Relaxed point defects in SnTe2Ca (Cmcm)

Each is one defect in a periodic cell, named by the atoms that it adds and removes. Nearby atoms may have rearranged, and its site needn't be the most stable one. Unless it was free, the lattice is the bulk crystal's, which may come from another functional.

Te in place of one Sn atom (Ca12Sn11Te25, charge +2), loosely relaxed in r2SCAN+rVV10:
48
Lattice="4.4461 0 -9.0426 8.8922 0 9.0426 2.2231 -12.7969 0" pbc="T T T"
Te 6.533 -11.054 -7.907
Ca 6.582 -7.984 -7.901
Te 8.808 -8.038 -5.656
Ca 4.419 -4.764 -5.667
Sn 8.69 -11.063 -5.618
Te 4.372 -7.97 -5.65
Te 4.43 -1.68 -5.647
Sn 2.267 -1.694 -3.596
Te 6.509 -11.097 -3.376
Te 11 -11.134 -3.395
Ca 6.583 -8.027 -3.384
Ca 11.036 -8.048 -3.375
Te 6.691 -4.801 -3.429
Sn 6.934 -1.803 -3.356
Te 4.704 -1.654 -1.261
Sn 8.898 -11.083 -1.163
Ca 4.464 -4.797 -1.166
Te 8.929 -1.742 -1.202
Sn 4.321 -11.028 -1.149
Sn 13.246 -11.014 -1.146
Te 8.798 -8.059 -1.114
Te 4.35 -8.005 -1.111
Te 13.267 -7.979 -1.111
Ca 8.892 -4.863 -1.139
Sn 6.919 -1.825 1.021
Te 6.438 -11.35 1.119
Te 11.001 -11.117 1.124
Ca 6.57 -8.11 1.13
Ca 11.034 -8.016 1.14
Te 6.677 -4.851 1.115
Te 11.099 -4.759 1.129
Te 2.269 -4.512 1.124
Sn 11.364 -1.693 1.166
Te 2.926 -1.471 1.192
Sn 8.935 -11.078 3.437
Sn 13.312 -11.008 3.389
Te 8.788 -8.043 3.381
Ca 4.467 -4.86 3.38
Ca 8.892 -4.827 3.396
Te 4.711 -1.672 3.401
Te 8.862 -1.712 3.442
Ca 11.022 -7.976 5.644
Te 10.988 -11.069 5.651
Te 6.673 -4.817 5.655
Te 11.105 -4.739 5.657
Sn 6.954 -1.805 5.793
Ca 8.876 -4.774 7.927
Te 8.896 -1.682 7.926

Te in place of one Sn atom (Ca12Sn11Te25, charge +1, atomic moments summing to 0.6 μB), loosely relaxed in r2SCAN+rVV10:
48
Lattice="4.4461 0 -9.0426 8.8922 0 9.0426 2.2231 -12.7969 0" pbc="T T T"
Te 6.639 -11.096 -7.897
Ca 6.656 -8.036 -7.904
Sn 8.909 -11.05 -5.682
Te 8.88 -8.027 -5.65
Ca 4.469 -4.823 -5.654
Te 4.434 -8.023 -5.638
Te 4.44 -1.713 -5.637
Sn 2.226 -1.74 -3.488
Sn 6.771 -1.734 -3.458
Te 6.668 -11.083 -3.371
Te 11.106 -11.094 -3.376
Ca 6.663 -8.018 -3.385
Ca 11.095 -8.02 -3.387
Te 6.678 -4.771 -3.365
Sn 13.347 -11.076 -1.148
Sn 4.519 -11.034 -1.105
Sn 8.917 -11.042 -1.14
Te 4.442 -8.007 -1.114
Te 8.884 -8.005 -1.115
Te 13.317 -8.033 -1.124
Ca 4.441 -4.809 -1.09
Ca 8.909 -4.8 -1.115
Te 4.426 -1.673 -1.123
Te 8.9 -1.702 -1.135
Te 2.091 -1.546 0.766
Ca 6.668 -7.998 1.145
Ca 11.102 -8.029 1.148
Te 6.687 -4.758 1.146
Te 11.127 -4.781 1.142
Sn 6.712 -1.715 1.068
Te 6.68 -11.071 1.154
Te 11.101 -11.107 1.157
Te 2.245 -4.879 1.161
Sn 11.083 -1.737 1.212
Sn 8.952 -11.031 3.398
Sn 13.368 -11.048 3.394
Te 8.884 -8.006 3.413
Ca 4.453 -4.838 3.398
Ca 8.909 -4.809 3.404
Te 4.461 -1.717 3.382
Te 8.891 -1.716 3.408
Sn 6.48 -1.721 5.48
Te 11.107 -11.103 5.684
Ca 11.111 -8.033 5.67
Te 6.686 -4.765 5.665
Te 11.134 -4.779 5.664
Ca 8.926 -4.856 7.949
Te 8.908 -1.697 7.911

Ca in place of one Te atom (Ca13Sn12Te23, charge +2), loosely relaxed in r2SCAN+rVV10:
48
Lattice="4.4461 0 -9.0426 8.8922 0 9.0426 2.2231 -12.7969 0" pbc="T T T"
Ca 6.532 -12.393 -8.003
Ca 6.702 -7.985 -7.887
Sn 8.683 -10.902 -5.749
Te 4.426 -8.017 -5.704
Ca 4.521 -4.774 -5.678
Te 8.876 -7.942 -5.617
Te 4.558 -1.673 -5.648
Sn 6.681 -1.657 -3.611
Te 6.509 -11.037 -3.397
Ca 6.629 -7.949 -3.394
Te 6.718 -4.72 -3.426
Te 11.013 -11.143 -3.342
Ca 11.114 -8.039 -3.348
Sn 2.336 -1.675 -3.348
Sn 8.575 -11.066 -1.182
Ca 8.941 -4.849 -1.151
Te 4.581 -1.619 -1.17
Sn 12.957 -11.078 -1.121
Te 13.37 -8.072 -1.098
Te 8.838 -8.033 -1.126
Te 4.415 -7.922 -1.114
Ca 4.534 -4.703 -1.141
Te 8.978 -1.759 -1.146
Sn 4.461 -10.882 -0.882
Te 10.951 -11.134 1.089
Ca 11.066 -8.044 1.111
Te 6.745 -4.762 1.132
Te 11.177 -4.813 1.116
Te 2.305 -4.739 1.112
Sn 10.806 -1.875 1.064
Sn 6.797 -1.743 1.15
Te 6.536 -11.053 1.163
Ca 6.641 -7.953 1.155
Sn 2.654 -1.713 1.167
Sn 13.042 -11.028 3.374
Te 8.868 -8.05 3.41
Ca 4.521 -4.759 3.39
Ca 8.969 -4.838 3.403
Te 4.565 -1.678 3.361
Te 8.931 -1.744 3.398
Sn 8.859 -11.08 3.564
Te 11.097 -11.113 5.586
Ca 11.116 -7.998 5.626
Te 11.206 -4.735 5.644
Te 6.742 -4.813 5.659
Sn 6.849 -1.789 5.826
Ca 8.972 -4.853 7.896
Te 8.973 -1.776 7.867

Ca in place of one Te atom (Ca13Sn12Te23, charge +4), loosely relaxed in r2SCAN+rVV10:
48
Lattice="4.4461 0 -9.0426 8.8922 0 9.0426 2.2231 -12.7969 0" pbc="T T T"
Ca 6.686 -12.535 -7.916
Ca 6.642 -7.704 -7.912
Sn 9.148 -11.014 -5.688
Te 8.834 -8.053 -5.665
Te 4.443 -8.043 -5.708
Ca 4.438 -4.748 -5.648
Te 4.497 -1.668 -5.571
Sn 6.687 -1.774 -3.545
Te 11.071 -11.167 -3.421
Ca 6.602 -7.978 -3.369
Ca 11.105 -7.993 -3.383
Te 6.68 -4.785 -3.432
Sn 2.323 -1.698 -3.325
Te 6.443 -11.101 -3.19
Sn 8.811 -11.085 -1.17
Te 8.858 -8.08 -1.159
Ca 8.89 -4.829 -1.161
Ca 4.478 -4.732 -1.162
Te 4.544 -1.651 -1.153
Sn 13 -11.065 -1.124
Sn 4.534 -10.919 -1.061
Te 13.359 -8.088 -1.108
Te 4.377 -7.956 -1.098
Te 8.92 -1.71 -1.13
Te 11.075 -11.148 1.077
Ca 6.656 -7.956 1.119
Ca 11.07 -8.011 1.106
Te 6.698 -4.78 1.122
Te 11.116 -4.787 1.119
Te 2.235 -4.636 1.118
Sn 10.773 -1.857 1.118
Sn 2.68 -1.65 1.124
Te 6.621 -11.095 1.156
Sn 6.781 -1.762 1.193
Sn 8.948 -11.053 3.429
Te 8.858 -8.052 3.388
Ca 4.477 -4.772 3.382
Ca 8.903 -4.803 3.409
Te 4.491 -1.676 3.355
Te 8.876 -1.701 3.41
Sn 13.149 -11.053 3.475
Te 11.128 -11.07 5.532
Ca 11.101 -7.936 5.608
Te 6.681 -4.807 5.652
Te 11.128 -4.738 5.657
Sn 6.749 -1.788 5.78
Ca 8.891 -4.776 7.892
Te 8.883 -1.694 7.859

Ca in place of one Te atom (Ca13Sn12Te23, charge +3, atomic moments summing to 0.4 μB), loosely relaxed in r2SCAN+rVV10:
48
Lattice="4.4461 0 -9.0426 8.8922 0 9.0426 2.2231 -12.7969 0" pbc="T T T"
Ca 6.692 -12.471 -7.962
Ca 6.644 -7.865 -7.898
Sn 8.946 -10.947 -5.7
Te 4.392 -8.04 -5.706
Ca 4.481 -4.768 -5.67
Te 8.832 -7.988 -5.632
Te 4.553 -1.67 -5.615
Sn 6.726 -1.729 -3.568
Te 10.991 -11.131 -3.368
Ca 6.573 -7.965 -3.396
Ca 11.079 -7.991 -3.353
Te 6.707 -4.758 -3.434
Te 6.429 -11.082 -3.331
Sn 2.388 -1.719 -3.342
Ca 8.917 -4.796 -1.162
Te 4.593 -1.655 -1.167
Sn 8.729 -11.028 -1.148
Sn 4.544 -10.935 -1.097
Te 13.323 -8.098 -1.092
Te 4.371 -7.976 -1.108
Te 8.802 -8.02 -1.147
Ca 4.504 -4.741 -1.143
Te 9.006 -1.686 -1.14
Sn 12.953 -11.112 -1.03
Te 6.534 -11.079 1.139
Te 10.906 -11.116 1.092
Ca 11.021 -8.007 1.112
Ca 6.617 -7.949 1.142
Te 6.724 -4.758 1.116
Te 11.147 -4.798 1.116
Te 2.277 -4.71 1.119
Sn 10.874 -1.863 1.096
Sn 2.71 -1.68 1.142
Sn 6.873 -1.73 1.186
Te 8.82 -8.031 3.404
Ca 4.505 -4.764 3.374
Ca 8.922 -4.806 3.395
Te 4.574 -1.675 3.354
Te 8.96 -1.703 3.395
Sn 13.092 -11.058 3.463
Sn 8.84 -11.043 3.511
Te 11.059 -11.114 5.551
Ca 11.07 -7.993 5.626
Te 11.168 -4.763 5.646
Te 6.719 -4.782 5.655
Sn 6.844 -1.749 5.791
Ca 8.939 -4.853 7.902
Te 8.969 -1.778 7.855

Ca in place of one Te atom (Ca13Sn12Te23, charge +1, atomic moments summing to 0.5 μB), loosely relaxed in r2SCAN+rVV10:
48
Lattice="4.4461 0 -9.0426 8.8922 0 9.0426 2.2231 -12.7969 0" pbc="T T T"
Ca 6.496 -12.299 -8.127
Ca 6.65 -8.135 -7.831
Sn 8.532 -10.931 -5.872
Ca 4.537 -4.726 -5.68
Te 4.585 -1.61 -5.698
Te 4.395 -7.951 -5.64
Te 8.832 -7.965 -5.575
Sn 6.735 -1.636 -3.605
Te 6.725 -4.725 -3.406
Sn 2.336 -1.617 -3.416
Te 6.485 -11.058 -3.304
Te 10.946 -11.112 -3.331
Ca 6.59 -7.963 -3.341
Ca 11.069 -8.034 -3.321
Sn 13.089 -11.083 -1.294
Sn 8.672 -11.098 -1.17
Te 4.613 -1.652 -1.159
Te 13.322 -8.052 -1.066
Te 8.816 -8.036 -1.084
Te 4.363 -7.934 -1.072
Ca 8.949 -4.85 -1.148
Ca 4.537 -4.737 -1.124
Te 8.976 -1.767 -1.14
Sn 4.509 -10.908 -0.955
Te 2.311 -4.786 1.122
Te 6.762 -4.78 1.143
Te 11.18 -4.801 1.119
Sn 10.824 -1.853 1.088
Sn 6.754 -1.741 1.094
Te 6.473 -11.077 1.23
Te 11.001 -11.125 1.184
Ca 6.594 -7.994 1.181
Ca 11.041 -8.045 1.168
Sn 2.67 -1.754 1.168
Sn 13.249 -10.943 3.198
Te 8.819 -8.018 3.44
Ca 4.516 -4.789 3.392
Ca 8.986 -4.825 3.42
Te 4.587 -1.701 3.365
Te 8.956 -1.744 3.4
Sn 8.939 -11.067 3.469
Te 11 -11.117 5.617
Te 11.23 -4.725 5.639
Ca 11.066 -8.019 5.67
Te 6.748 -4.81 5.665
Sn 6.878 -1.755 5.791
Ca 8.993 -4.85 7.906
Te 9.004 -1.775 7.867

Sn in place of one Te atom (Ca12Sn13Te23, charge -2), relaxed in r2SCAN+rVV10:
48
Lattice="4.4461 0 -9.0426 8.8922 0 9.0426 2.2231 -12.7969 0" pbc="T T T"
Sn 7.164 -11.214 -7.946
Ca 6.812 -8.037 -7.917
Sn 5.17 -11.327 -5.754
Sn 9.206 -11.037 -5.72
Te 4.585 -8.106 -5.655
Ca 4.379 -4.902 -5.681
Te 9.058 -7.994 -5.634
Te 4.058 -1.823 -5.605
Te 7.047 -11.124 -3.437
Te 11.405 -11.102 -3.409
Ca 6.796 -8.007 -3.417
Ca 11.279 -7.986 -3.373
Te 6.558 -4.756 -3.39
Sn 6.004 -1.529 -3.371
Ca 8.812 -4.85 -1.162
Sn 9.48 -11.259 -1.109
Sn 14.06 -11.333 -1.053
Te 9.038 -8.077 -1.14
Te 13.492 -8.102 -1.133
Te 4.622 -8.014 -1.141
Ca 4.328 -4.818 -1.118
Te 4.026 -1.731 -1.09
Te 8.519 -1.729 -1.11
Sn 4.923 -11.084 -0.937
Te 7.048 -11.077 1.13
Te 11.469 -11.095 1.125
Ca 6.824 -7.97 1.128
Ca 11.265 -7.996 1.112
Te 2.157 -4.897 1.134
Te 6.585 -4.758 1.122
Te 11 -4.749 1.116
Sn 10.539 -1.554 1.109
Sn 5.972 -1.484 1.127
Sn 1.462 -1.24 1.096
Sn 9.468 -11.225 3.387
Te 9.056 -8.085 3.381
Ca 4.357 -4.796 3.383
Ca 8.797 -4.833 3.407
Te 4.035 -1.716 3.407
Te 8.538 -1.721 3.379
Te 11.497 -11.099 5.619
Te 11.032 -4.798 5.623
Sn 5.948 -1.258 5.633
Sn 10.447 -1.307 5.572
Ca 11.261 -7.969 5.656
Te 6.581 -4.794 5.652
Ca 8.847 -4.884 7.906
Te 8.523 -1.795 7.856

Sn in place of one Te atom (Ca12Sn13Te23, charge -1, atomic moments summing to 0.6 μB), loosely relaxed in r2SCAN+rVV10:
48
Lattice="4.4461 0 -9.0426 8.8922 0 9.0426 2.2231 -12.7969 0" pbc="T T T"
Sn 7.17 -11.202 -7.883
Ca 6.832 -7.984 -7.889
Sn 5.154 -11.3 -5.73
Te 4.597 -8.094 -5.655
Ca 4.381 -4.87 -5.685
Sn 9.393 -11.122 -5.555
Te 9.088 -8.042 -5.622
Te 4.044 -1.788 -5.615
Te 6.994 -11.112 -3.432
Te 11.506 -11.124 -3.358
Ca 6.815 -7.991 -3.417
Ca 11.296 -7.992 -3.361
Te 6.551 -4.757 -3.384
Sn 6.01 -1.565 -3.372
Sn 9.457 -11.255 -1.114
Sn 14.12 -11.182 -1.1
Sn 4.749 -11.008 -1.093
Te 9.049 -8.102 -1.139
Te 13.527 -8.063 -1.129
Te 4.624 -7.972 -1.134
Ca 8.791 -4.858 -1.142
Ca 4.308 -4.78 -1.125
Te 8.518 -1.755 -1.123
Te 4.027 -1.699 -1.103
Te 11.432 -11.077 1.066
Ca 6.841 -8.019 1.138
Ca 11.283 -7.972 1.114
Te 2.142 -4.863 1.133
Te 6.554 -4.785 1.118
Te 10.996 -4.744 1.113
Sn 5.995 -1.613 1.103
Sn 10.507 -1.568 1.083
Sn 1.471 -1.227 1.131
Te 7.051 -11.132 1.183
Sn 9.328 -11.131 3.216
Te 9.068 -8.042 3.391
Ca 4.334 -4.814 3.38
Ca 8.778 -4.799 3.378
Te 4.033 -1.73 3.396
Te 8.497 -1.703 3.386
Te 10.994 -4.754 5.617
Sn 6.024 -1.557 5.593
Sn 10.472 -1.52 5.591
Te 11.564 -11.103 5.662
Ca 11.29 -7.965 5.65
Te 6.56 -4.765 5.652
Ca 8.842 -4.817 7.928
Te 8.472 -1.723 7.894
